Relaxed structures: P4/mmm NbRu(101) on Pbcn W2C(101)

6 cells of NbRu(101) on 2 of W2C(101), with [010] along [010]; the film is strained by +2.5% and −0.2% in the plane and −1.4% along its normal. The learned potential PET-MAD placed the film on the substrate, for up to three pairs of terminations. DFT then relaxed up to 6 Å on each side of the interface, with the rest of the substrate held and the rest of the film rigid, and the same atoms of each slab alone.

The interface (28 C, 36 Nb, 36 Ru and 56 W atoms), relaxed in r2SCAN+rVV10:
156
Lattice="6.063 0 0 0 14.0163 0 0 0 38.4" pbc="T T F"
C 2.153 1.504 7.16
C 2.153 8.512 7.16
W 3.8 2.775 7.308
W 3.8 9.783 7.308
W 0.66 2.984 7.388
C 0.709 5.002 7.382
W 0.66 9.992 7.388
C 0.709 12.01 7.382
W 0.856 6.998 7.819
W 0.856 14.007 7.819
W 3.634 0.186 7.935
W 3.634 7.194 7.935
W 2.312 4.924 8.805
W 2.312 11.932 8.805
W 5.313 4.869 8.945
W 5.313 11.877 8.945
C 3.771 3.426 9.2
C 5.327 6.933 9.18
C 3.771 10.434 9.2
C 5.327 13.941 9.18
W 5.353 2.012 9.434
W 5.353 9.02 9.434
W 2.248 1.967 9.481
W 2.248 8.975 9.481
W 3.778 6.793 10.635
W 3.778 13.801 10.635
W 0.76 6.766 10.674
W 0.76 13.774 10.674
C 2.295 5.332 10.901
C 2.295 12.34 10.901
C 0.743 1.848 10.965
C 0.743 8.856 10.965
W 0.746 3.945 11.191
W 3.785 3.887 11.238
W 3.785 10.895 11.238
W 0.746 10.954 11.191
W 2.287 1.732 12.377
W 5.318 1.69 12.425
W 2.287 8.741 12.377
W 5.318 8.698 12.425
C 3.766 0.271 12.684
C 5.329 3.775 12.684
C 3.766 7.279 12.684
C 5.329 10.784 12.684
W 5.318 5.861 12.943
W 5.318 12.869 12.943
W 2.287 5.818 12.991
W 2.287 12.826 12.991
W 3.773 3.648 14.127
W 3.741 10.653 14.067
W 0.745 3.609 14.171
W 0.736 10.611 14.162
C 0.737 5.697 14.424
C 0.745 12.711 14.427
C 2.292 2.195 14.465
C 2.282 9.197 14.486
W 0.735 0.792 14.666
W 3.795 0.754 14.733
W 3.757 7.714 14.733
W 0.729 7.791 14.659
W 2.29 5.602 15.864
W 5.332 5.55 15.913
W 2.309 12.628 15.86
W 5.339 12.578 15.928
C 3.778 4.129 16.149
C 3.788 11.146 16.052
C 5.335 0.629 16.204
C 5.314 7.619 16.182
W 5.334 9.71 16.364
W 5.324 2.703 16.488
W 2.314 2.632 16.557
W 2.387 9.634 16.56
W 0.855 0.473 17.591
W 3.693 0.489 17.561
W 0.753 7.521 17.621
W 3.772 7.481 17.608
C 2.272 6.05 17.93
C 0.718 9.549 17.875
C 0.744 2.524 18.014
W 0.736 11.578 17.974
W 0.716 4.598 18.065
W 3.782 11.679 18.062
W 3.786 4.609 18.166
C 2.263 13.114 18.436
Nb 5.279 2.168 19.615
Nb 2.208 2.33 19.686
Nb 5.293 6.616 19.918
Ru 0.731 9.171 19.945
Ru 3.763 9.167 19.877
Nb 2.258 6.553 20.028
Ru 0.771 13.711 20.137
Ru 3.752 13.779 20.148
Nb 2.253 11.538 20.273
Nb 5.272 11.548 20.259
Ru 3.801 4.405 20.618
Ru 0.689 4.47 20.629
Nb 2.297 9.096 22.012
Nb 5.273 9.091 22.022
Ru 0.726 1.982 22.088
Ru 3.76 1.987 22.155
Ru 0.731 6.814 22.334
Nb 2.247 13.919 22.349
Nb 5.28 13.926 22.327
Ru 3.772 6.768 22.351
Ru 0.738 11.518 22.374
Ru 3.771 11.553 22.384
Nb 2.242 4.279 22.66
Nb 5.28 4.253 22.701
Ru 0.742 9.277 24.317
Ru 3.775 9.282 24.322
Nb 2.255 7.199 24.496
Nb 5.287 7.2 24.505
Ru 0.735 13.866 24.46
Ru 3.768 13.865 24.461
Nb 2.25 2.286 24.594
Nb 5.283 2.265 24.613
Nb 2.251 11.563 24.655
Nb 5.286 11.558 24.665
Ru 0.739 4.971 24.753
Ru 3.768 4.969 24.762
Nb 2.256 0.485 26.787
Nb 5.287 0.485 26.787
Ru 0.74 2.821 26.787
Ru 3.771 2.821 26.787
Nb 2.256 5.157 26.787
Nb 5.287 5.157 26.787
Ru 0.74 7.493 26.787
Ru 3.771 7.493 26.787
Nb 2.256 9.829 26.787
Nb 5.287 9.829 26.787
Ru 0.74 12.165 26.787
Ru 3.771 12.165 26.787
Nb 2.258 2.937 29.019
Nb 5.29 2.937 29.019
Nb 2.258 7.609 29.019
Nb 5.29 7.609 29.019
Nb 2.258 12.281 29.019
Nb 5.29 12.281 29.019
Ru 0.738 0.625 29.09
Ru 3.769 0.625 29.09
Ru 0.738 5.298 29.09
Ru 3.769 5.298 29.09
Ru 0.738 9.97 29.09
Ru 3.769 9.97 29.09
Ru 0.746 2.965 31.056
Ru 3.778 2.965 31.056
Ru 0.746 7.637 31.056
Ru 3.778 7.637 31.056
Ru 0.746 12.309 31.056
Ru 3.778 12.309 31.056
Nb 2.257 0.604 31.276
Nb 5.288 0.604 31.276
Nb 2.257 5.276 31.276
Nb 5.288 5.276 31.276
Nb 2.257 9.948 31.276
Nb 5.288 9.948 31.276

The strained slab of P4/mmm NbRu(101) alone (36 Nb and 36 Ru atoms), relaxed in r2SCAN+rVV10:
72
Lattice="6.063 0 0 0 14.0163 0 0 0 25.6" pbc="T T F"
Nb 2.253 2.232 7.2
Nb 5.285 2.234 7.2
Nb 2.253 6.901 7.199
Nb 5.285 6.9 7.2
Nb 2.255 11.585 7.2
Nb 5.286 11.588 7.199
Ru 0.739 4.563 7.413
Ru 3.77 4.581 7.414
Ru 3.77 9.238 7.408
Ru 0.739 9.259 7.407
Ru 0.739 13.914 7.415
Ru 3.77 13.932 7.413
Ru 0.738 2.214 9.422
Ru 3.769 2.217 9.422
Nb 2.253 4.556 9.446
Nb 5.285 4.556 9.445
Ru 0.738 6.888 9.419
Ru 3.77 6.887 9.421
Nb 2.254 9.229 9.436
Nb 5.285 9.229 9.436
Ru 0.738 11.562 9.421
Ru 3.769 11.561 9.419
Nb 2.254 13.901 9.448
Nb 5.285 13.901 9.448
Ru 0.737 4.572 11.574
Ru 3.769 4.573 11.575
Ru 0.737 9.242 11.567
Ru 3.769 9.242 11.567
Ru 0.737 13.914 11.575
Ru 3.768 13.915 11.576
Nb 2.254 2.259 11.771
Nb 5.286 2.259 11.771
Nb 2.254 6.934 11.769
Nb 5.286 6.934 11.769
Nb 2.254 11.599 11.771
Nb 5.285 11.599 11.771
Nb 2.251 0.5 13.911
Nb 5.283 0.5 13.911
Ru 0.736 2.837 13.911
Ru 3.767 2.837 13.911
Nb 2.251 5.173 13.911
Nb 5.283 5.173 13.911
Ru 0.736 7.509 13.911
Ru 3.767 7.509 13.911
Nb 2.251 9.845 13.911
Nb 5.283 9.845 13.911
Ru 0.736 12.181 13.911
Ru 3.767 12.181 13.911
Nb 2.254 2.952 16.142
Nb 5.285 2.952 16.142
Nb 2.254 7.624 16.142
Nb 5.285 7.624 16.142
Nb 2.254 12.296 16.142
Nb 5.285 12.296 16.142
Ru 0.734 0.641 16.214
Ru 3.765 0.641 16.214
Ru 0.734 5.313 16.214
Ru 3.765 5.313 16.214
Ru 0.734 9.985 16.214
Ru 3.765 9.985 16.214
Ru 0.742 2.981 18.18
Ru 3.774 2.981 18.18
Ru 0.742 7.653 18.18
Ru 3.774 7.653 18.18
Ru 0.742 12.325 18.18
Ru 3.774 12.325 18.18
Nb 2.252 0.619 18.399
Nb 5.284 0.619 18.399
Nb 2.252 5.292 18.399
Nb 5.284 5.292 18.399
Nb 2.252 9.964 18.399
Nb 5.284 9.964 18.399

The interface (28 C, 36 Nb, 36 Ru and 56 W atoms), relaxed in r2SCAN+rVV10:
156
Lattice="6.063 0 0 0 14.0163 0 0 0 38.4" pbc="T T F"
C 2.151 1.391 6.984
C 2.151 8.399 6.984
C 0.673 4.933 7.135
C 0.673 11.941 7.135
W 0.808 2.894 7.198
W 0.808 9.902 7.198
W 0.758 6.919 7.536
W 0.758 13.927 7.536
W 3.597 0.171 7.69
W 3.597 7.179 7.69
W 2.331 4.923 8.593
W 2.331 11.931 8.593
W 5.308 4.829 8.723
W 5.308 11.837 8.723
C 3.792 3.446 8.793
C 3.792 10.454 8.793
C 5.316 6.939 8.924
C 5.316 13.947 8.924
W 2.308 2.037 9.138
W 5.318 2.058 9.106
W 2.308 9.045 9.138
W 5.318 9.066 9.106
W 0.769 6.781 10.402
W 3.797 6.783 10.354
W 0.769 13.789 10.402
W 3.797 13.791 10.354
C 0.747 1.851 10.633
C 2.289 5.332 10.643
C 0.747 8.859 10.633
C 2.289 12.34 10.643
W 0.733 3.931 10.907
W 0.733 10.939 10.907
W 3.775 3.883 10.973
W 3.775 10.891 10.973
W 2.287 1.732 12.092
W 5.318 1.69 12.139
W 2.287 8.741 12.092
W 5.318 8.698 12.139
C 3.766 0.271 12.398
C 5.329 3.775 12.398
C 3.766 7.279 12.398
C 5.329 10.784 12.398
W 2.287 5.818 12.705
W 5.318 5.861 12.657
W 2.287 12.826 12.705
W 5.318 12.869 12.657
W 3.78 3.632 13.818
W 3.777 10.65 13.813
W 0.738 3.596 13.879
W 0.734 10.621 13.875
C 2.291 2.168 14.113
C 0.742 5.689 14.147
C 2.288 9.179 14.101
C 0.746 12.71 14.144
W 0.729 0.776 14.442
W 0.72 7.776 14.393
W 3.779 0.724 14.507
W 3.773 7.731 14.479
W 5.348 5.526 15.648
W 2.317 5.587 15.574
W 2.263 12.602 15.644
W 5.344 12.559 15.616
C 3.789 4.108 15.845
C 3.784 11.149 15.822
C 5.316 7.598 15.946
C 5.32 0.603 16.002
W 2.258 2.677 16.134
W 2.245 9.713 16.099
W 5.307 9.691 16.148
W 5.327 2.683 16.176
W 0.833 7.458 17.332
W 3.779 7.452 17.441
W 3.856 0.347 17.521
W 0.729 0.417 17.507
C 0.692 2.523 17.691
C 0.686 9.52 17.655
C 2.288 12.974 17.734
W 0.809 4.621 17.755
C 2.31 6.06 17.849
W 0.683 11.582 17.799
W 3.874 11.58 17.844
W 3.756 4.574 17.891
W 2.539 2.316 18.728
W 2.537 9.516 18.676
Nb 5.481 8.768 19.373
Nb 5.483 3.011 19.505
Ru 0.666 6.122 19.938
Ru 4.266 6.068 19.939
Nb 5.43 12.961 19.867
Nb 2.387 12.963 19.95
Ru 0.952 1.094 20.506
Ru 3.968 1.089 20.483
Nb 2.489 7.782 20.466
Ru 0.958 10.67 20.516
Ru 3.977 10.686 20.497
Nb 2.446 4.047 20.555
Nb 5.525 5.717 22.266
Nb 2.473 5.877 22.343
Ru 0.883 8.246 22.543
Ru 4.067 8.242 22.542
Nb 2.472 10.482 22.525
Nb 5.505 10.553 22.52
Ru 0.944 12.871 22.495
Ru 3.959 12.873 22.489
Nb 5.501 1.123 22.556
Nb 2.469 1.186 22.561
Ru 0.914 3.412 22.599
Ru 4.031 3.429 22.566
Ru 4.022 5.848 24.545
Ru 0.918 5.855 24.546
Ru 0.95 1.138 24.696
Ru 3.986 1.146 24.69
Nb 2.469 8.03 24.695
Nb 5.501 8.054 24.749
Ru 0.948 10.467 24.685
Ru 3.986 10.465 24.683
Nb 2.463 12.777 24.726
Nb 2.475 3.538 24.79
Nb 5.501 3.495 24.816
Nb 5.492 12.782 24.772
Nb 2.471 0.628 26.953
Nb 5.502 0.628 26.953
Ru 0.955 2.964 26.953
Ru 3.986 2.964 26.953
Nb 2.471 5.3 26.953
Nb 5.502 5.3 26.953
Ru 0.955 7.636 26.953
Ru 3.986 7.636 26.953
Nb 2.471 9.972 26.953
Nb 5.502 9.972 26.953
Ru 0.955 12.308 26.953
Ru 3.986 12.308 26.953
Nb 2.473 2.849 29.184
Nb 5.505 2.849 29.184
Nb 2.473 7.521 29.184
Nb 5.505 7.521 29.184
Nb 2.473 12.193 29.184
Nb 5.505 12.193 29.184
Ru 0.953 0.487 29.255
Ru 3.984 0.487 29.255
Ru 0.953 5.16 29.255
Ru 3.984 5.16 29.255
Ru 0.953 9.832 29.255
Ru 3.984 9.832 29.255
Ru 0.961 2.82 31.221
Ru 3.993 2.82 31.221
Ru 0.961 7.492 31.221
Ru 3.993 7.492 31.221
Ru 0.961 12.164 31.221
Ru 3.993 12.164 31.221
Nb 2.472 0.509 31.441
Nb 5.503 0.509 31.441
Nb 2.472 5.181 31.441
Nb 5.503 5.181 31.441
Nb 2.472 9.853 31.441
Nb 5.503 9.853 31.441

The interface (28 C, 36 Nb, 36 Ru and 56 W atoms), relaxed in r2SCAN+rVV10:
156
Lattice="6.063 0 0 0 14.0163 0 0 0 38.4" pbc="T T F"
W 2.565 5.11 6.912
W 2.565 12.118 6.912
C 2.232 1.536 7.704
W 3.74 2.931 7.716
C 0.724 5.04 7.749
C 2.232 8.544 7.704
W 3.74 9.939 7.716
C 0.724 12.048 7.749
W 0.682 2.938 7.815
W 0.682 9.946 7.815
W 0.874 0.052 8.31
W 3.622 0.082 8.294
W 0.874 7.06 8.31
W 3.622 7.09 8.294
W 5.388 4.824 9.339
W 5.388 11.832 9.339
W 2.29 4.843 9.403
W 2.29 11.851 9.403
C 5.292 6.902 9.614
C 5.292 13.91 9.614
C 3.818 3.395 9.682
C 3.818 10.403 9.682
W 5.374 1.988 9.894
W 5.374 8.996 9.894
W 2.283 1.952 9.984
W 2.283 8.96 9.984
W 0.74 6.759 11.131
W 3.779 6.801 11.097
W 0.74 13.767 11.131
W 3.779 13.809 11.097
C 0.743 1.841 11.432
C 2.298 5.354 11.448
C 0.743 8.849 11.432
C 2.298 12.362 11.448
W 0.746 3.939 11.678
W 3.793 3.882 11.722
W 0.746 10.947 11.678
W 3.793 10.89 11.722
W 2.287 1.732 12.86
W 5.318 1.69 12.907
W 2.287 8.741 12.86
W 5.318 8.698 12.907
C 3.766 0.271 13.166
C 5.329 3.775 13.166
C 3.766 7.279 13.166
C 5.329 10.784 13.166
W 5.327 5.857 13.412
W 5.322 12.862 13.409
W 2.281 5.831 13.464
W 2.288 12.831 13.48
W 3.765 3.634 14.612
W 3.739 10.635 14.593
W 0.698 3.609 14.708
W 0.702 10.606 14.702
C 0.716 5.693 14.918
C 0.755 12.696 14.904
C 2.269 2.21 14.95
C 2.267 9.195 14.961
W 0.758 0.774 15.143
W 3.802 0.773 15.184
W 3.794 7.747 15.203
W 0.738 7.785 15.172
W 2.369 5.558 16.302
W 5.247 12.522 16.304
W 5.282 5.494 16.414
W 2.369 12.585 16.385
C 5.298 0.593 16.611
C 3.789 4.063 16.742
C 5.287 7.593 16.66
C 3.776 11.093 16.703
W 5.306 9.707 16.934
W 2.339 2.581 17.033
W 5.327 2.67 16.962
W 2.337 9.607 17.054
W 0.742 0.409 17.985
W 3.722 0.392 18.013
W 0.717 7.467 18.059
W 3.693 7.455 18.052
W 0.758 11.622 18.191
W 0.86 4.573 18.316
C 2.327 6.01 18.305
C 0.701 2.469 18.644
C 0.701 9.527 18.645
C 2.333 12.978 18.668
Nb 5.243 1.504 20.109
Nb 2.246 1.6 20.141
Nb 5.289 6.122 20.16
Nb 2.282 10.737 20.182
Nb 5.285 10.727 20.197
Nb 2.277 6.115 20.367
Ru 3.712 12.943 20.383
Ru 0.712 8.435 20.54
Ru 3.767 8.559 20.5
Ru 0.71 13.159 20.466
Ru 3.766 3.797 20.63
Ru 0.695 3.744 20.669
Ru 3.752 1.394 22.508
Ru 0.736 10.792 22.496
Nb 2.266 13.159 22.482
Nb 5.281 13.165 22.506
Ru 0.718 1.437 22.552
Ru 0.712 6.102 22.592
Ru 3.777 6.146 22.614
Nb 5.27 8.44 22.607
Nb 2.255 8.469 22.6
Ru 3.773 10.784 22.561
Nb 2.246 3.75 22.672
Nb 5.243 3.757 22.681
Ru 0.731 13.118 24.634
Ru 0.731 8.512 24.716
Ru 3.762 8.515 24.739
Ru 3.758 13.148 24.665
Ru 0.727 3.811 24.771
Ru 3.753 3.798 24.783
Nb 2.247 10.884 24.843
Nb 5.277 10.877 24.845
Nb 2.239 1.444 24.872
Nb 5.27 1.445 24.875
Nb 2.245 6.191 24.876
Nb 5.279 6.175 24.895
Ru 0.729 2.045 27.032
Ru 3.761 2.045 27.032
Nb 2.245 4.381 27.032
Nb 5.276 4.381 27.032
Ru 0.729 6.717 27.032
Ru 3.761 6.717 27.032
Nb 2.245 9.053 27.032
Nb 5.276 9.053 27.032
Ru 0.729 11.389 27.032
Ru 3.761 11.389 27.032
Nb 2.245 13.726 27.032
Nb 5.276 13.726 27.032
Nb 2.247 2.161 29.263
Nb 5.279 2.161 29.263
Ru 0.727 4.522 29.334
Ru 3.759 4.522 29.334
Nb 2.247 6.833 29.263
Nb 5.279 6.833 29.263
Ru 0.727 9.194 29.334
Ru 3.759 9.194 29.334
Nb 2.247 11.505 29.263
Nb 5.279 11.505 29.263
Ru 0.727 13.866 29.334
Ru 3.759 13.866 29.334
Ru 0.736 2.189 31.301
Ru 3.767 2.189 31.301
Ru 0.736 6.861 31.301
Ru 3.767 6.861 31.301
Ru 0.736 11.534 31.301
Ru 3.767 11.534 31.301
Nb 2.246 4.5 31.52
Nb 5.277 4.5 31.52
Nb 2.246 9.172 31.52
Nb 5.277 9.172 31.52
Nb 2.246 13.844 31.52
Nb 5.277 13.844 31.52
